Relaxed structures from a DFT study of Os on Mo's site at the coherent twin boundary on (112) in Mo (Im-3m)

They can include metastable forms and reference structures, such as a clean host or a free molecule. Learned potentials proposed many of the starting structures, and made any amorphous part.

A guest at one site (Mo167Os), relaxed in r2SCAN with the slip held:
168
Lattice="0 -8.9119 0 8.1861 4.4559 0 0 0 36.1514" pbc="T T T"
Mo 0.908 -6.684 1.236
Mo 3.635 -6.684 1.239
Mo 0.907 -2.228 1.238
Mo 3.636 -2.228 1.237
Mo 6.367 -2.228 1.239
Mo 6.366 2.228 1.239
Mo 2.727 -4.456 2.525
Mo 5.453 -4.457 2.526
Mo 2.727 0 2.525
Mo 5.453 0.001 2.526
Mo 8.185 0 2.525
Mo 8.185 4.456 2.525
Mo 1.82 -6.684 3.823
Mo 1.825 -2.228 3.814
Mo 4.554 -2.228 3.812
Mo 7.275 -2.228 3.805
Mo 4.552 2.228 3.823
Mo 7.281 2.228 3.815
Mo 0.919 -4.46 5.096
Mo 3.645 -4.456 5.1
Mo 6.382 -4.452 5.095
Mo 0.919 0.004 5.096
Mo 3.645 0 5.1
Mo 6.382 -0.004 5.095
Mo 0.002 -6.684 6.392
Mo 2.723 -6.684 6.388
Mo 0.004 -2.228 6.382
Mo 2.73 -2.228 6.369
Mo 5.458 -2.228 6.383
Mo 5.461 2.228 6.387
Mo 1.822 -4.467 7.643
Mo 4.555 -4.458 7.631
Mo 7.29 -4.451 7.64
Mo 1.822 0.011 7.643
Mo 4.555 0.002 7.631
Mo 7.29 -0.005 7.64
Os 0.871 -6.684 8.986
Mo 3.635 -6.684 8.986
Mo 0.917 -2.228 8.986
Mo 3.626 -2.228 8.986
Mo 6.334 -2.228 8.986
Mo 6.367 2.228 8.986
Mo 1.822 -4.467 10.328
Mo 4.555 -4.458 10.341
Mo 7.29 -4.451 10.332
Mo 1.822 0.011 10.328
Mo 4.555 0.002 10.341
Mo 7.29 -0.005 10.332
Mo 0.002 -6.684 11.58
Mo 2.723 -6.684 11.584
Mo 0.004 -2.228 11.59
Mo 2.73 -2.228 11.603
Mo 5.458 -2.228 11.588
Mo 5.461 2.228 11.585
Mo 0.919 -4.46 12.876
Mo 3.645 -4.456 12.872
Mo 6.382 -4.452 12.877
Mo 0.919 0.004 12.876
Mo 3.645 0 12.872
Mo 6.382 -0.004 12.877
Mo 1.82 -6.684 14.149
Mo 4.552 2.228 14.149
Mo 1.825 -2.228 14.158
Mo 4.554 -2.228 14.16
Mo 7.275 -2.228 14.167
Mo 7.281 2.228 14.157
Mo 2.727 -4.456 15.447
Mo 5.453 -4.457 15.446
Mo 2.727 0 15.447
Mo 5.453 0.001 15.446
Mo 8.185 0 15.447
Mo 8.185 4.456 15.447
Mo 0.908 -6.684 16.736
Mo 3.635 -6.684 16.733
Mo 0.907 -2.228 16.734
Mo 3.636 -2.228 16.735
Mo 6.367 -2.228 16.733
Mo 6.366 2.228 16.733
Mo 1.818 -4.456 18.019
Mo 4.547 -4.456 18.019
Mo 7.274 -4.456 18.019
Mo 1.818 0 18.019
Mo 4.547 0 18.019
Mo 7.274 0 18.019
Mo 0 -6.684 19.304
Mo 2.728 -6.684 19.304
Mo -0.001 -2.228 19.305
Mo 2.727 -2.228 19.305
Mo 5.456 -2.228 19.304
Mo 5.456 2.228 19.304
Mo 0.909 -4.456 20.591
Mo 3.637 -4.456 20.592
Mo 6.367 -4.456 20.592
Mo 0.909 0 20.591
Mo 3.637 0 20.592
Mo 6.367 0 20.592
Mo 1.813 -6.684 21.883
Mo 1.813 -2.228 21.883
Mo 4.542 -2.228 21.882
Mo 7.27 -2.228 21.884
Mo 4.542 2.228 21.883
Mo 7.27 2.228 21.883
Mo 2.718 -4.456 23.162
Mo 5.447 -4.456 23.163
Mo 8.176 -4.456 23.163
Mo 2.718 0 23.162
Mo 5.447 0 23.163
Mo 8.176 0 23.163
Mo 0.915 -2.228 24.45
Mo 0.915 -6.684 24.45
Mo 3.644 -6.684 24.45
Mo 3.644 -2.228 24.451
Mo 6.373 -2.228 24.45
Mo 6.373 2.228 24.45
Mo 1.815 -4.456 25.705
Mo 4.543 -4.456 25.704
Mo 7.272 -4.456 25.705
Mo 1.815 0 25.705
Mo 4.543 0 25.704
Mo 7.272 0 25.705
Mo 0.013 -6.684 27.062
Mo 2.742 -6.684 27.062
Mo 0.013 -2.228 27.062
Mo 2.742 -2.228 27.062
Mo 5.471 -2.228 27.062
Mo 5.471 2.228 27.062
Mo 1.815 -4.456 28.419
Mo 4.543 -4.456 28.419
Mo 7.272 -4.456 28.419
Mo 1.815 0 28.419
Mo 4.543 0 28.419
Mo 7.272 0 28.419
Mo 0.915 -6.684 29.673
Mo 3.644 -6.684 29.673
Mo 0.915 -2.228 29.673
Mo 3.644 -2.228 29.673
Mo 6.373 -2.228 29.673
Mo 6.373 2.228 29.673
Mo 2.718 -4.456 30.961
Mo 5.447 -4.456 30.961
Mo 8.176 -4.456 30.96
Mo 2.718 0 30.961
Mo 5.447 0 30.961
Mo 8.176 0 30.96
Mo 1.813 -6.684 32.241
Mo 1.813 -2.228 32.24
Mo 4.542 -2.228 32.241
Mo 7.27 -2.228 32.24
Mo 4.542 2.228 32.241
Mo 7.27 2.228 32.24
Mo 0.909 -4.456 33.532
Mo 3.637 -4.456 33.532
Mo 6.367 -4.456 33.532
Mo 0.909 0 33.532
Mo 3.637 0 33.532
Mo 6.367 0 33.532
Mo 0 -6.684 34.82
Mo 2.728 -6.684 34.819
Mo -0.001 -2.228 34.819
Mo 2.727 -2.228 34.819
Mo 5.456 -2.228 34.819
Mo 5.456 2.228 34.819
Mo 1.818 -4.456 36.105
Mo 4.547 -4.456 36.105
Mo 7.274 -4.456 36.104
Mo 1.818 0 36.105
Mo 4.547 0 36.105
Mo 7.274 0 36.104

A guest at one site (Mo167Os), relaxed in r2SCAN with the slip held:
168
Lattice="0 -8.9119 0 8.1861 4.4559 0 0 0 36.1514" pbc="T T T"
Mo 0.907 -6.683 1.236
Mo 3.636 -6.684 1.238
Mo 0.907 -2.228 1.236
Mo 3.636 -2.228 1.238
Mo 6.363 -2.228 1.238
Mo 6.363 2.228 1.238
Mo 2.728 -4.456 2.523
Mo 5.459 -4.456 2.522
Mo 8.181 -4.456 2.518
Mo 2.728 0 2.526
Mo 5.453 0 2.531
Mo 8.184 0 2.524
Mo 1.826 -6.686 3.817
Mo 1.826 -2.226 3.817
Mo 4.556 -2.228 3.82
Mo 7.285 -2.227 3.816
Mo 4.556 2.228 3.82
Mo 7.285 2.227 3.816
Mo 0.929 -4.456 5.095
Mo 3.661 -4.456 5.082
Mo 6.383 -4.456 5.101
Mo 0.919 0 5.078
Mo 3.647 0 5.102
Mo 6.39 0 5.107
Mo 0.015 -6.704 6.389
Mo 2.736 -6.675 6.38
Mo 0.015 -2.208 6.389
Mo 2.736 -2.236 6.38
Mo 5.464 -2.227 6.384
Mo 5.464 2.227 6.384
Mo 1.828 -4.456 7.623
Mo 4.552 -4.456 7.643
Mo 7.292 -4.456 7.649
Os 1.856 0 7.591
Mo 4.564 0 7.642
Mo 7.306 0 7.643
Mo 0.889 -6.696 8.994
Mo 3.621 -6.712 8.967
Mo 0.889 -2.216 8.994
Mo 3.621 -2.2 8.967
Mo 6.356 -2.229 8.988
Mo 6.356 2.229 8.988
Mo 1.827 -4.456 10.326
Mo 4.539 -4.456 10.339
Mo 1.806 0 10.277
Mo 7.277 0 10.343
Mo 7.266 -4.456 10.359
Mo 4.566 0 10.35
Mo 2.719 -6.693 11.589
Mo 2.719 -2.219 11.589
Mo 5.445 -2.228 11.595
Mo 8.184 -2.23 11.586
Mo 5.445 2.228 11.595
Mo 8.184 2.23 11.586
Mo 0.92 -4.456 12.875
Mo 3.642 -4.456 12.878
Mo 6.371 -4.456 12.881
Mo 0.912 0 12.884
Mo 3.633 0 12.869
Mo 6.377 0 12.882
Mo 1.82 -6.684 14.157
Mo 1.82 -2.228 14.157
Mo 4.55 -2.228 14.158
Mo 7.277 -2.225 14.159
Mo 4.55 2.228 14.158
Mo 7.277 2.225 14.159
Mo 2.725 -4.456 15.447
Mo 5.454 -4.456 15.449
Mo 8.184 -4.456 15.447
Mo 2.726 0 15.449
Mo 5.451 0 15.447
Mo 8.184 0 15.449
Mo 0.908 -6.684 16.735
Mo 3.637 -6.684 16.736
Mo 0.908 -2.227 16.735
Mo 3.637 -2.228 16.736
Mo 6.367 -2.228 16.735
Mo 6.367 2.228 16.735
Mo 1.819 -4.456 18.021
Mo 4.547 -4.456 18.02
Mo 7.276 -4.456 18.021
Mo 1.819 0 18.019
Mo 4.548 0 18.02
Mo 7.276 0 18.02
Mo 0.002 -6.684 19.305
Mo 2.73 -6.684 19.305
Mo 0.002 -2.228 19.305
Mo 2.73 -2.228 19.305
Mo 5.458 -2.228 19.306
Mo 5.458 2.228 19.306
Mo 0.912 -4.456 20.592
Mo 3.641 -4.456 20.593
Mo 6.37 -4.456 20.592
Mo 0.913 0 20.593
Mo 3.641 0 20.592
Mo 6.37 0 20.593
Mo 1.817 -6.684 21.884
Mo 1.817 -2.228 21.884
Mo 4.546 -2.228 21.883
Mo 7.274 -2.228 21.884
Mo 4.546 2.228 21.883
Mo 7.274 2.228 21.884
Mo 2.723 -4.456 23.163
Mo 5.451 -4.456 23.164
Mo 8.18 -4.456 23.163
Mo 2.723 0 23.163
Mo 5.451 0 23.163
Mo 8.18 0 23.163
Mo 0.92 -6.684 24.451
Mo 3.649 -6.684 24.451
Mo 0.92 -2.228 24.451
Mo 3.649 -2.228 24.451
Mo 6.377 -2.228 24.451
Mo 6.377 2.228 24.451
Mo 1.82 -4.456 25.705
Mo 4.549 -4.456 25.705
Mo 7.278 -4.456 25.705
Mo 1.82 0 25.705
Mo 4.55 0 25.706
Mo 7.278 0 25.705
Mo 0.016 -6.684 27.062
Mo 2.744 -6.684 27.061
Mo 0.016 -2.228 27.062
Mo 2.744 -2.228 27.061
Mo 5.474 -2.228 27.062
Mo 5.474 2.228 27.062
Mo 1.812 -4.456 28.419
Mo 4.539 -4.456 28.42
Mo 7.268 -4.456 28.418
Mo 1.811 0 28.419
Mo 4.539 0 28.419
Mo 7.269 0 28.419
Mo 0.911 -6.684 29.673
Mo 3.64 -6.684 29.673
Mo 0.911 -2.228 29.673
Mo 3.64 -2.228 29.673
Mo 6.368 -2.228 29.673
Mo 6.368 2.228 29.673
Mo 2.713 -4.456 30.961
Mo 5.442 -4.456 30.96
Mo 8.171 -4.456 30.96
Mo 2.713 0 30.961
Mo 5.442 0 30.961
Mo 8.171 0 30.96
Mo 1.808 -6.684 32.24
Mo 1.808 -2.228 32.24
Mo 4.537 -2.228 32.24
Mo 7.266 -2.228 32.24
Mo 4.537 2.228 32.24
Mo 7.266 2.228 32.24
Mo 0.904 -4.456 33.532
Mo 3.633 -4.456 33.531
Mo 6.362 -4.456 33.532
Mo 0.905 0 33.531
Mo 3.633 0 33.531
Mo 6.362 0 33.532
Mo 2.724 -6.684 34.819
Mo 2.724 -2.228 34.819
Mo 5.452 -2.228 34.819
Mo 8.18 -2.228 34.818
Mo 5.452 2.228 34.819
Mo 8.18 2.228 34.818
Mo 1.814 -4.456 36.103
Mo 4.543 -4.456 36.104
Mo 7.273 -4.456 36.103
Mo 1.815 0 36.103
Mo 4.543 0 36.104
Mo 7.271 0 36.105

A guest at one site (Mo167Os), relaxed in r2SCAN with the slip held:
168
Lattice="0 -8.9119 0 8.1861 4.4559 0 0 0 36.1514" pbc="T T T"
Mo 0.908 -6.684 1.239
Mo 3.632 -6.684 1.247
Mo 0.909 -2.228 1.237
Mo 3.639 -2.228 1.235
Mo 6.363 -2.228 1.232
Mo 6.366 2.228 1.237
Mo -0.001 -8.909 2.525
Mo -0.001 -4.458 2.525
Mo 2.728 -4.457 2.527
Mo 5.458 -4.456 2.524
Mo 2.728 0.001 2.527
Mo 5.458 0 2.524
Mo 1.811 -6.684 3.832
Mo 1.831 -2.228 3.807
Mo 4.557 -2.228 3.816
Mo 7.28 -2.228 3.802
Mo 4.565 2.228 3.824
Mo 7.286 2.228 3.815
Mo 3.653 -4.46 5.093
Mo 0.926 -4.446 5.088
Mo 6.394 -4.438 5.1
Mo 0.926 -0.01 5.088
Mo 3.653 0.004 5.093
Mo 6.394 -0.018 5.1
Os 0.012 -6.684 6.385
Mo 2.735 -6.684 6.377
Mo 2.716 -2.228 6.378
Mo 5.449 -2.228 6.375
Mo 5.47 2.228 6.384
Mo 8.182 2.228 6.376
Mo 1.81 -4.47 7.617
Mo 4.556 -4.455 7.628
Mo 7.282 -4.456 7.638
Mo 1.81 0.015 7.617
Mo 4.556 -0.001 7.628
Mo 7.282 0 7.638
Mo 0.907 -6.684 8.997
Mo 3.627 -6.684 8.982
Mo 0.893 -2.228 8.978
Mo 3.618 -2.228 8.976
Mo 6.363 -2.228 8.966
Mo 6.35 2.228 8.995
Mo 1.82 -4.463 10.329
Mo 4.55 -4.453 10.336
Mo 7.273 -4.457 10.333
Mo 1.82 0.007 10.329
Mo 4.55 -0.003 10.336
Mo 7.273 0.001 10.333
Mo 2.725 -6.684 11.597
Mo 2.721 -2.228 11.592
Mo 5.451 -2.228 11.59
Mo 8.179 -2.228 11.582
Mo 5.449 2.228 11.598
Mo 8.182 2.228 11.59
Mo 0.917 -4.456 12.877
Mo 3.646 -4.454 12.876
Mo 6.375 -4.455 12.878
Mo 0.917 0 12.877
Mo 3.646 -0.002 12.876
Mo 6.375 -0.001 12.878
Mo 1.822 -6.684 14.156
Mo 1.824 -2.228 14.157
Mo 4.552 -2.228 14.158
Mo 7.28 -2.228 14.158
Mo 4.553 2.228 14.161
Mo 7.282 2.228 14.158
Mo 2.727 -4.456 15.448
Mo 5.455 -4.456 15.448
Mo 2.727 0 15.448
Mo 5.455 0 15.448
Mo 8.185 0 15.448
Mo 8.185 4.456 15.448
Mo 0.909 -6.684 16.736
Mo 3.638 -6.684 16.735
Mo 0.909 -2.228 16.736
Mo 3.638 -2.228 16.735
Mo 6.367 -2.228 16.735
Mo 6.367 2.228 16.737
Mo 1.819 -4.456 18.02
Mo 4.548 -4.456 18.021
Mo 7.276 -4.456 18.02
Mo 1.819 0 18.02
Mo 4.548 0 18.021
Mo 7.276 0 18.02
Mo 0.001 -6.684 19.305
Mo 2.73 -6.684 19.306
Mo 0.001 -2.228 19.306
Mo 2.73 -2.228 19.306
Mo 5.458 -2.228 19.306
Mo 5.458 2.228 19.306
Mo 0.911 -4.456 20.593
Mo 3.64 -4.456 20.593
Mo 6.369 -4.456 20.593
Mo 0.911 0 20.593
Mo 3.64 0 20.593
Mo 6.369 0 20.593
Mo 1.815 -6.684 21.884
Mo 1.816 -2.228 21.884
Mo 4.544 -2.228 21.884
Mo 7.273 -2.228 21.884
Mo 4.544 2.228 21.884
Mo 7.273 2.228 21.884
Mo 2.721 -4.456 23.164
Mo 5.449 -4.456 23.164
Mo 8.178 -4.456 23.164
Mo 2.721 0 23.164
Mo 5.449 0 23.164
Mo 8.178 0 23.164
Mo 0.917 -6.684 24.451
Mo 3.646 -6.684 24.451
Mo 0.917 -2.228 24.451
Mo 3.646 -2.228 24.451
Mo 6.375 -2.228 24.451
Mo 6.375 2.228 24.451
Mo 1.816 -4.456 25.706
Mo 4.545 -4.456 25.705
Mo 7.274 -4.456 25.706
Mo 1.816 0 25.706
Mo 4.545 0 25.705
Mo 7.274 0 25.706
Mo 0.012 -6.684 27.062
Mo 2.741 -6.684 27.062
Mo 0.012 -2.228 27.063
Mo 2.741 -2.228 27.062
Mo 5.469 -2.228 27.063
Mo 5.469 2.228 27.063
Mo 1.813 -4.456 28.42
Mo 4.542 -4.456 28.419
Mo 7.27 -4.456 28.42
Mo 1.813 0 28.42
Mo 4.542 0 28.419
Mo 7.27 0 28.42
Mo 0.914 -6.684 29.674
Mo 3.642 -6.684 29.674
Mo 0.914 -2.228 29.674
Mo 3.642 -2.228 29.674
Mo 6.371 -2.228 29.673
Mo 6.371 2.228 29.674
Mo 2.717 -4.456 30.961
Mo 5.445 -4.456 30.961
Mo 8.174 -4.456 30.961
Mo 2.717 0 30.961
Mo 5.445 0 30.961
Mo 8.174 0 30.961
Mo 1.812 -6.684 32.241
Mo 1.811 -2.228 32.24
Mo 4.54 -2.228 32.241
Mo 7.269 -2.228 32.241
Mo 4.54 2.228 32.242
Mo 7.268 2.228 32.241
Mo 0.908 -4.456 33.532
Mo 3.637 -4.456 33.532
Mo 6.365 -4.457 33.532
Mo 0.908 0 33.532
Mo 3.637 0 33.532
Mo 6.365 0.001 33.532
Mo 2.727 -6.684 34.821
Mo 2.727 -2.228 34.82
Mo 5.457 -2.228 34.82
Mo 8.185 -2.228 34.819
Mo 5.455 2.228 34.822
Mo 8.185 2.228 34.818
Mo 1.819 -4.456 36.105
Mo 4.546 -4.456 36.105
Mo 7.275 -4.457 36.104
Mo 1.819 0 36.105
Mo 4.546 0 36.105
Mo 7.275 0.001 36.104

A guest at one site (Mo167Os), relaxed in r2SCAN with the slip held:
168
Lattice="0 -8.9119 0 8.1861 4.4559 0 0 0 36.1514" pbc="T T T"
Os 0.909 -6.684 1.232
Mo 3.648 -6.684 1.234
Mo 0.909 -2.228 1.233
Mo 3.628 -2.228 1.23
Mo 6.357 -2.228 1.233
Mo 6.376 2.228 1.236
Mo 2.713 -4.474 2.508
Mo 5.457 -4.455 2.516
Mo 2.713 0.018 2.508
Mo 5.457 -0.001 2.516
Mo 8.182 0.008 2.524
Mo 8.182 4.448 2.524
Mo 1.825 -6.684 3.818
Mo 1.82 -2.228 3.806
Mo 4.541 -2.228 3.796
Mo 7.293 -2.228 3.789
Mo 4.549 2.228 3.806
Mo 7.276 2.228 3.815
Mo 0.918 -4.458 5.083
Mo 3.645 -4.456 5.084
Mo 6.376 -4.456 5.082
Mo 0.918 0.002 5.083
Mo 3.645 0 5.084
Mo 6.376 0 5.082
Mo 2.723 -6.684 6.379
Mo 2.722 -2.228 6.371
Mo 5.456 -2.228 6.361
Mo 8.179 -2.228 6.37
Mo 5.448 2.228 6.373
Mo 8.18 2.228 6.373
Mo 1.823 -4.455 7.626
Mo 4.552 -4.455 7.625
Mo 7.28 -4.456 7.625
Mo 1.823 -0.001 7.626
Mo 4.552 -0.001 7.625
Mo 7.28 0 7.625
Mo 0.897 -6.684 8.983
Mo 3.626 -6.684 8.979
Mo 0.9 -2.228 8.984
Mo 3.629 -2.228 8.98
Mo 6.356 -2.228 8.98
Mo 6.357 2.228 8.981
Mo 1.824 -4.455 10.339
Mo 4.552 -4.456 10.338
Mo 7.28 -4.455 10.339
Mo 1.824 -0.001 10.339
Mo 4.552 0 10.338
Mo 7.28 -0.001 10.339
Mo 2.722 -6.684 11.593
Mo 2.723 -2.228 11.594
Mo 5.451 -2.228 11.592
Mo 8.18 -2.228 11.594
Mo 5.451 2.228 11.592
Mo 8.18 2.228 11.593
Mo 0.919 -4.456 12.88
Mo 3.648 -4.456 12.88
Mo 6.376 -4.456 12.88
Mo 0.919 0 12.88
Mo 3.648 0 12.88
Mo 6.376 0 12.88
Mo 1.824 -6.684 14.16
Mo 1.824 -2.228 14.16
Mo 4.553 -2.228 14.16
Mo 7.281 -2.228 14.16
Mo 4.552 2.228 14.16
Mo 7.281 2.228 14.16
Mo 2.727 -4.456 15.451
Mo 5.456 -4.456 15.451
Mo 2.727 0 15.451
Mo 5.456 0 15.451
Mo 8.185 0 15.451
Mo 8.185 4.456 15.451
Mo 0.909 -6.684 16.738
Mo 3.637 -6.684 16.738
Mo 0.909 -2.228 16.738
Mo 3.637 -2.228 16.738
Mo 6.366 -2.228 16.738
Mo 6.366 2.228 16.738
Mo 1.819 -4.456 18.023
Mo 4.548 -4.456 18.023
Mo 7.276 -4.456 18.023
Mo 1.819 0 18.023
Mo 4.548 0 18.023
Mo 7.276 0 18.023
Mo 0 -6.684 19.308
Mo 2.729 -6.684 19.308
Mo 0.001 -2.228 19.308
Mo 2.729 -2.228 19.308
Mo 5.458 -2.228 19.308
Mo 5.458 2.228 19.308
Mo 0.911 -4.456 20.595
Mo 3.639 -4.456 20.595
Mo 6.368 -4.456 20.595
Mo 0.911 0 20.595
Mo 3.639 0 20.595
Mo 6.368 0 20.595
Mo 1.814 -6.684 21.886
Mo 1.814 -2.228 21.886
Mo 4.543 -2.228 21.886
Mo 7.272 -2.228 21.886
Mo 4.543 2.228 21.886
Mo 7.272 2.228 21.886
Mo 2.719 -4.456 23.166
Mo 5.448 -4.456 23.166
Mo 8.177 -4.456 23.166
Mo 2.719 0 23.166
Mo 5.448 0 23.166
Mo 8.177 0 23.166
Mo 0.916 -6.684 24.453
Mo 3.645 -6.684 24.453
Mo 0.916 -2.228 24.453
Mo 3.645 -2.228 24.453
Mo 6.374 -2.228 24.453
Mo 6.373 2.228 24.453
Mo 1.816 -4.456 25.708
Mo 4.544 -4.456 25.707
Mo 7.273 -4.456 25.708
Mo 1.816 0 25.708
Mo 4.544 0 25.707
Mo 7.273 0 25.708
Mo 0.011 -6.684 27.065
Mo 2.74 -6.684 27.064
Mo 0.011 -2.228 27.065
Mo 2.739 -2.228 27.064
Mo 5.468 -2.228 27.065
Mo 5.468 2.228 27.065
Mo 1.814 -4.456 28.422
Mo 4.542 -4.456 28.422
Mo 7.271 -4.457 28.421
Mo 1.814 0 28.422
Mo 4.542 0 28.422
Mo 7.271 0.001 28.421
Mo 0.916 -6.684 29.675
Mo 3.644 -6.684 29.677
Mo 0.915 -2.228 29.675
Mo 3.644 -2.228 29.675
Mo 6.374 -2.228 29.677
Mo 6.372 2.228 29.678
Mo 2.72 -4.456 30.963
Mo 5.447 -4.456 30.963
Mo 8.177 -4.457 30.963
Mo 2.72 0 30.963
Mo 5.447 0.001 30.963
Mo 8.177 0.001 30.963
Mo 1.814 -6.684 32.244
Mo 1.815 -2.228 32.241
Mo 4.546 -2.228 32.241
Mo 7.269 -2.228 32.236
Mo 7.272 2.228 32.242
Mo 4.538 2.228 32.252
Mo 0.912 -4.458 33.535
Mo 3.64 -4.456 33.536
Mo 6.371 -4.455 33.534
Mo 0.912 0.002 33.535
Mo 3.64 0 33.536
Mo 6.371 0 33.534
Mo 0 -6.684 34.81
Mo 2.718 -6.684 34.838
Mo 0.005 -2.228 34.82
Mo 2.735 -2.228 34.81
Mo 5.462 -2.228 34.82
Mo 5.47 2.228 34.829
Mo 4.548 -4.458 36.104
Mo 1.823 -4.448 36.097
Mo 7.292 -4.438 36.111
Mo 1.823 -0.008 36.097
Mo 4.548 0.002 36.104
Mo 7.292 -0.017 36.111

A guest at one site (Mo167Os), relaxed in r2SCAN with the slip held:
168
Lattice="0 -8.9119 0 8.1861 4.4559 0 0 0 36.1514" pbc="T T T"
Mo 0.905 -6.676 1.236
Mo 3.623 -6.702 1.221
Mo 0.905 -2.236 1.236
Mo 3.623 -2.21 1.221
Mo 6.367 -2.23 1.228
Mo 6.367 2.23 1.228
Mo 2.724 -4.456 2.515
Mo 5.445 -4.456 2.505
Mo 0.01 0 2.497
Mo 2.728 0 2.527
Mo 5.452 0 2.514
Mo 8.179 0 2.525
Mo 1.823 -6.686 3.804
Mo 1.823 -2.226 3.804
Mo 4.55 -2.227 3.805
Mo 7.28 -2.228 3.803
Mo 4.55 2.227 3.805
Mo 7.28 2.228 3.803
Mo 0.919 -4.456 5.085
Mo 3.648 -4.456 5.085
Mo 6.38 -4.456 5.075
Mo 0.918 0 5.083
Mo 3.65 0 5.091
Mo 6.373 0 5.087
Mo 2.722 -6.684 6.371
Mo 2.722 -2.228 6.371
Mo 5.451 -2.229 6.372
Mo 8.179 -2.228 6.371
Mo 5.451 2.229 6.372
Mo 8.179 2.228 6.371
Mo 1.824 -4.456 7.627
Mo 4.553 -4.456 7.624
Mo 7.282 -4.456 7.624
Mo 1.822 0 7.626
Mo 4.552 0 7.626
Mo 7.282 0 7.625
Mo 0.899 -6.684 8.982
Mo 3.628 -6.683 8.983
Mo 0.899 -2.228 8.982
Mo 3.628 -2.229 8.983
Mo 6.357 -2.228 8.982
Mo 6.357 2.228 8.982
Mo 1.824 -4.456 10.34
Mo 4.553 -4.456 10.339
Mo 7.282 -4.456 10.339
Mo 1.825 0 10.339
Mo 4.553 0 10.34
Mo 7.281 0 10.339
Mo 2.723 -6.684 11.594
Mo 2.723 -2.228 11.594
Mo 5.451 -2.228 11.594
Mo 8.18 -2.228 11.594
Mo 5.451 2.228 11.594
Mo 8.18 2.228 11.594
Mo 0.919 -4.456 12.881
Mo 3.648 -4.456 12.881
Mo 6.377 -4.456 12.881
Mo 0.919 0 12.881
Mo 3.648 0 12.881
Mo 6.377 0 12.881
Mo 1.824 -6.684 14.161
Mo 1.824 -2.228 14.161
Mo 4.553 -2.228 14.161
Mo 7.282 -2.228 14.161
Mo 4.553 2.228 14.161
Mo 7.282 2.228 14.161
Mo 2.728 -4.456 15.452
Mo 5.456 -4.456 15.452
Mo 2.728 0 15.452
Mo 5.456 0 15.452
Mo 8.185 0 15.452
Mo 8.185 4.456 15.452
Mo 0.909 -6.684 16.739
Mo 3.638 -6.684 16.739
Mo 0.909 -2.228 16.739
Mo 3.638 -2.228 16.739
Mo 6.366 -2.228 16.739
Mo 6.366 2.228 16.739
Mo 1.819 -4.456 18.024
Mo 4.548 -4.456 18.024
Mo 7.277 -4.456 18.024
Mo 1.819 0 18.024
Mo 4.548 0 18.024
Mo 7.277 0 18.024
Mo 0.001 -6.684 19.309
Mo 2.729 -6.684 19.309
Mo 0.001 -2.228 19.309
Mo 2.729 -2.228 19.309
Mo 5.458 -2.228 19.309
Mo 5.458 2.228 19.309
Mo 0.911 -4.456 20.596
Mo 3.639 -4.456 20.596
Mo 6.368 -4.456 20.596
Mo 0.911 0 20.596
Mo 3.639 0 20.596
Mo 6.368 0 20.596
Mo 1.814 -6.684 21.887
Mo 1.814 -2.228 21.887
Mo 4.543 -2.228 21.887
Mo 7.271 -2.228 21.887
Mo 4.543 2.228 21.887
Mo 7.271 2.228 21.887
Mo 2.719 -4.456 23.167
Mo 5.447 -4.456 23.166
Mo 8.176 -4.456 23.167
Mo 2.719 0 23.167
Mo 5.447 0 23.167
Mo 8.176 0 23.166
Mo 0.915 -6.684 24.454
Mo 3.644 -6.684 24.454
Mo 0.915 -2.228 24.454
Mo 3.644 -2.228 24.454
Mo 6.373 -2.228 24.454
Mo 6.373 2.228 24.454
Mo 1.814 -4.456 25.708
Mo 4.543 -4.456 25.708
Mo 7.272 -4.456 25.708
Mo 1.814 0 25.708
Mo 4.543 0 25.709
Mo 7.271 0 25.709
Mo 0.01 -6.683 27.065
Mo 2.74 -6.684 27.065
Mo 0.01 -2.229 27.065
Mo 2.74 -2.228 27.065
Mo 5.468 -2.228 27.066
Mo 5.468 2.228 27.066
Mo 1.814 -4.456 28.421
Mo 4.542 -4.456 28.422
Mo 7.273 -4.456 28.421
Mo 1.816 0 28.422
Mo 4.543 0 28.423
Mo 7.271 0 28.424
Mo 0.916 -6.684 29.676
Mo 3.645 -6.684 29.677
Mo 0.916 -2.228 29.676
Mo 3.645 -2.228 29.677
Mo 6.373 -2.227 29.676
Mo 6.373 2.227 29.676
Mo 2.719 -4.456 30.962
Mo 5.451 -4.456 30.961
Mo 8.174 -4.456 30.956
Mo 2.72 0 30.965
Mo 5.444 0 30.972
Mo 8.177 0 30.963
Mo 1.815 -6.686 32.243
Mo 1.815 -2.226 32.243
Mo 4.544 -2.228 32.245
Mo 7.274 -2.229 32.243
Mo 4.544 2.228 32.245
Mo 7.274 2.229 32.243
Mo 0.915 -4.456 33.533
Mo 3.645 -4.456 33.523
Mo 6.372 -4.456 33.533
Mo 0.91 0 33.521
Mo 6.38 0 33.542
Mo 3.628 0 33.551
Mo 0.015 -6.702 34.827
Mo 2.733 -6.676 34.812
Mo 0.015 -2.21 34.827
Mo 2.733 -2.236 34.812
Mo 5.457 -2.226 34.819
Mo 5.457 2.226 34.819
Mo 1.819 -4.456 36.1
Mo 4.538 -4.456 36.097
Mo 7.267 -4.456 36.098
Os 1.819 0 36.1
Mo 4.557 0 36.101
Mo 7.286 0 36.102
